Relaxed structures from a DFT study of these cases:
- interstitial P in Ru (P63/mmc)
- a neutral Ru vacancy in Ru (P63/mmc)
- P trapped at a vacancy in Ru (P63/mmc)
- P migration by the interstitial mechanism in Ru (P63/mmc)

They can include metastable forms, forms that only their symmetry keeps from distorting, and reference structures, such as a clean host or a free molecule. Many lattices were held, and may come from another functional. Learned potentials proposed many of the starting structures, and made any amorphous part.

A supercell (1 P and 96 Ru atoms), relaxed in r2SCAN:
97
Lattice="10.8188 0 0 -5.4094 9.3694 0 0 0 12.783" pbc="T T T"
Ru 2.705 1.782 0.935
Ru -4.247 8.478 0.939
Ru -1.163 8.479 0.94
Ru -0.031 1.579 1.048
Ru 5.44 1.58 1.048
Ru -2.705 6.21 1.047
Ru 8.114 1.558 1.062
Ru -1.349 3.906 1.062
Ru 1.356 3.921 1.063
Ru 4.054 3.921 1.063
Ru 6.758 3.906 1.062
Ru 0.017 6.24 1.063
Ru 2.705 6.246 1.063
Ru 5.392 6.24 1.063
Ru 1.366 8.577 1.063
Ru 4.043 8.577 1.063
P 2.704 0.003 2.12
Ru 6.773 0.792 3.199
Ru 9.455 0.792 3.199
Ru -0.016 3.127 3.199
Ru 5.425 3.127 3.199
Ru 8.114 3.123 3.198
Ru 2.705 3.158 3.215
Ru -1.357 5.45 3.199
Ru 6.766 5.45 3.199
Ru 1.349 5.464 3.2
Ru 4.06 5.464 3.2
Ru 0.032 7.789 3.216
Ru 2.704 7.811 3.201
Ru 5.378 7.79 3.215
Ru 1.169 0.886 3.325
Ru 4.24 0.885 3.325
Ru -2.705 7.598 3.322
Ru 8.114 1.562 5.34
Ru -1.353 3.904 5.339
Ru 1.349 3.911 5.334
Ru 4.059 3.911 5.334
Ru 6.762 3.904 5.339
Ru 0.005 6.24 5.334
Ru 2.704 6.247 5.315
Ru 5.404 6.24 5.334
Ru 1.36 8.588 5.334
Ru 4.049 8.588 5.334
Ru -0.037 1.583 5.403
Ru 2.704 1.58 5.364
Ru 5.445 1.583 5.403
Ru -2.705 6.206 5.402
Ru -4.073 8.579 5.364
Ru -1.337 8.579 5.364
Ru 1.35 0.783 7.465
Ru 4.059 0.782 7.465
Ru 6.771 0.779 7.465
Ru 9.457 0.779 7.466
Ru -0.003 3.133 7.466
Ru 2.704 3.133 7.457
Ru 5.412 3.133 7.465
Ru 8.114 3.123 7.463
Ru -1.346 5.458 7.465
Ru 1.354 5.467 7.455
Ru 4.055 5.467 7.455
Ru 6.755 5.458 7.465
Ru -2.705 7.805 7.465
Ru 0.008 7.803 7.458
Ru 2.705 7.806 7.455
Ru 5.401 7.803 7.458
Ru -0.008 1.567 9.589
Ru 2.704 1.565 9.581
Ru 5.417 1.567 9.589
Ru 8.114 1.565 9.59
Ru -1.355 3.903 9.59
Ru 1.345 3.912 9.579
Ru 4.064 3.912 9.579
Ru 6.764 3.903 9.59
Ru -2.705 6.237 9.589
Ru 0.003 6.237 9.579
Ru 2.704 6.247 9.581
Ru 5.406 6.237 9.579
Ru -4.06 8.588 9.581
Ru -1.35 8.588 9.581
Ru 1.362 8.591 9.579
Ru 4.047 8.591 9.579
Ru 2.705 3.167 11.641
Ru 0.036 7.787 11.642
Ru 5.373 7.787 11.642
Ru 1.337 0.79 11.681
Ru 4.072 0.79 11.681
Ru 6.769 0.782 11.711
Ru 9.459 0.782 11.711
Ru -0.005 3.129 11.711
Ru 5.414 3.129 11.711
Ru 8.114 3.123 11.73
Ru -1.35 5.458 11.711
Ru 1.353 5.466 11.705
Ru 4.056 5.466 11.705
Ru 6.759 5.458 11.711
Ru -2.705 7.79 11.682
Ru 2.704 7.807 11.705

A supercell (1 P and 95 Ru atoms), relaxed in r2SCAN:
96
Lattice="10.8188 0 0 -5.4094 9.3694 0 0 0 12.783" pbc="T T T"
P 0.001 1.553 1.063
Ru 2.725 1.577 1.065
Ru 5.409 1.559 1.065
Ru 8.093 1.577 1.065
Ru -1.376 3.915 1.065
Ru 1.375 3.914 1.065
Ru 4.053 3.902 1.065
Ru 6.764 3.902 1.065
Ru -2.703 6.247 1.065
Ru 0 6.247 1.065
Ru 2.702 6.247 1.065
Ru 5.409 6.25 1.065
Ru -4.06 8.563 1.065
Ru -1.352 8.588 1.065
Ru 1.352 8.588 1.065
Ru 4.059 8.563 1.065
Ru 1.342 0.787 3.185
Ru 4.058 0.781 3.196
Ru 6.76 0.781 3.196
Ru 9.476 0.787 3.185
Ru -0.001 3.111 3.185
Ru 2.71 3.126 3.2
Ru 5.409 3.123 3.199
Ru 8.108 3.126 3.2
Ru -1.354 5.466 3.196
Ru 1.353 5.466 3.196
Ru 4.057 5.465 3.199
Ru 6.761 5.465 3.199
Ru -2.705 7.806 3.196
Ru 0 7.808 3.197
Ru 2.704 7.806 3.196
Ru 5.409 7.801 3.2
Ru -0.001 1.562 5.312
Ru 2.705 1.562 5.324
Ru 5.409 1.56 5.33
Ru 8.113 1.562 5.323
Ru -1.353 3.904 5.323
Ru 1.352 3.904 5.323
Ru 4.053 3.902 5.326
Ru 6.764 3.902 5.326
Ru -2.704 6.247 5.33
Ru -0.001 6.246 5.325
Ru 2.703 6.247 5.33
Ru 5.409 6.25 5.326
Ru -4.057 8.588 5.324
Ru -1.353 8.589 5.325
Ru 1.352 8.589 5.325
Ru 4.056 8.588 5.324
Ru 1.351 0.781 7.457
Ru 4.056 0.782 7.457
Ru 6.761 0.782 7.457
Ru 9.466 0.781 7.456
Ru -0.001 3.123 7.456
Ru 2.699 3.12 7.456
Ru 5.409 3.123 7.457
Ru 8.119 3.12 7.456
Ru -1.354 5.465 7.457
Ru 1.353 5.464 7.457
Ru 4.057 5.465 7.456
Ru 6.761 5.465 7.457
Ru -2.706 7.807 7.457
Ru 0 7.808 7.457
Ru 2.705 7.807 7.457
Ru 5.409 7.813 7.456
Ru -0.001 1.561 9.601
Ru 2.705 1.562 9.589
Ru 5.409 1.56 9.583
Ru 8.113 1.561 9.589
Ru -1.353 3.904 9.59
Ru 1.352 3.904 9.59
Ru 4.053 3.902 9.587
Ru 6.764 3.902 9.587
Ru -2.704 6.247 9.583
Ru 0 6.246 9.588
Ru 2.703 6.247 9.583
Ru 5.409 6.25 9.587
Ru -4.057 8.588 9.59
Ru -1.353 8.589 9.588
Ru 1.352 8.589 9.588
Ru 4.056 8.588 9.589
Ru 1.342 0.787 11.728
Ru 4.057 0.781 11.717
Ru 6.76 0.781 11.717
Ru 9.475 0.786 11.728
Ru -0.001 3.111 11.729
Ru 2.71 3.126 11.713
Ru 5.409 3.123 11.714
Ru 8.108 3.126 11.713
Ru -1.354 5.466 11.717
Ru 1.353 5.466 11.717
Ru 4.056 5.465 11.714
Ru 6.761 5.465 11.714
Ru -2.705 7.806 11.717
Ru 0 7.808 11.716
Ru 2.704 7.806 11.717
Ru 5.409 7.801 11.713
